Relaxed surfaces of MnGaGe (P4/nmm)

Miller indices refer to the conventional cell with roughly a = 4.0 Å, c = 6.0 Å. A slab's termination, or an adsorbate's site, needn't be the most stable one. Unless it was free, the lattice is the bulk crystal's, which may come from another functional.

A (111) slab (10 Ga, 10 Ge and 10 Mn atoms), relaxed in r2SCAN:
30
Lattice="5.7348 0 0 2.8674 6.5639 0 0 0 25.7464" pbc="T T F"
Ge 4.301 0.67 7.226
Ga 1.434 0.834 7.385
Mn 2.893 5.242 7.737
Mn 5.709 5.242 7.737
Ga 4.301 3.031 8.095
Ge 1.434 3.201 8.195
Ge 4.301 6.123 9.83
Ga 7.169 6.315 9.761
Mn 2.852 4.059 10.276
Mn 5.751 4.059 10.276
Ga 1.434 1.863 10.79
Ge 4.301 1.989 10.843
Ge 7.169 4.896 12.32
Ga 4.301 5.006 12.39
Mn 2.869 2.806 12.873
Mn 5.733 2.806 12.873
Ga 4.301 0.607 13.356
Ge 1.434 0.716 13.427
Ge 4.301 3.623 14.904
Ga 7.169 3.749 14.957
Mn 2.852 1.553 15.47
Mn 5.751 1.553 15.47
Ge 7.169 6.053 15.916
Ga 4.301 5.861 15.986
Ge 1.434 2.411 17.551
Ga 4.301 2.581 17.651
Mn 2.893 0.371 18.01
Mn 5.709 0.37 18.01
Ga 7.168 4.778 18.361
Ge 4.301 4.942 18.52

A (001) slab (4 Ga, 4 Ge and 4 Mn atoms), relaxed in r2SCAN:
12
Lattice="4.0551 0 0 0 4.0551 0 0 0 23.7218" pbc="T T F"
Ga 2.028 0 7.039
Ge 0 2.028 7.065
Mn 0 0 8.887
Mn 2.028 2.028 8.887
Ge 2.028 0 10.548
Ga 0 2.028 10.675
Ga 2.028 0 13.047
Ge 0 2.028 13.174
Mn 0 0 14.834
Mn 2.028 2.028 14.834
Ge 2.028 0 16.657
Ga 0 2.028 16.682

A (112) slab (12 Ga, 12 Ge and 12 Mn atoms), relaxed in r2SCAN:
36
Lattice="5.7348 0 0 0 8.2311 0 0 0 24.9721" pbc="T T F"
Ga 4.302 2.02 7.231
Ge 1.434 2.07 7.25
Mn 2.872 4.18 7.335
Mn 5.731 4.18 7.336
Ge 1.434 6.24 7.493
Ga 4.301 6.315 7.642
Ga 1.434 8.213 9.029
Ge 4.301 0.086 9.166
Mn 0.026 2.264 9.461
Mn 2.842 2.264 9.461
Ge 4.301 4.365 9.608
Ga 1.435 4.547 9.612
Ga 4.3 6.187 11.302
Mn 0.001 0.195 11.373
Mn 2.864 0.194 11.373
Ge 1.433 6.275 11.385
Ge 1.433 2.387 11.618
Ga 4.301 2.464 11.704
Ga 1.434 4.25 13.268
Ge 4.301 4.326 13.354
Ge 4.3 0.438 13.587
Mn 2.869 6.519 13.599
Mn 5.732 6.519 13.599
Ga 1.433 0.526 13.67
Ga 4.302 2.166 15.36
Ge 1.434 2.348 15.364
Mn 2.893 4.449 15.512
Mn 5.71 4.449 15.511
Ge 1.434 6.628 15.806
Ga 4.301 6.732 15.943
Ga 1.434 0.398 17.33
Ge 4.301 0.473 17.48
Mn 0.005 2.533 17.638
Mn 2.863 2.533 17.636
Ge 4.302 4.643 17.722
Ga 1.435 4.693 17.741
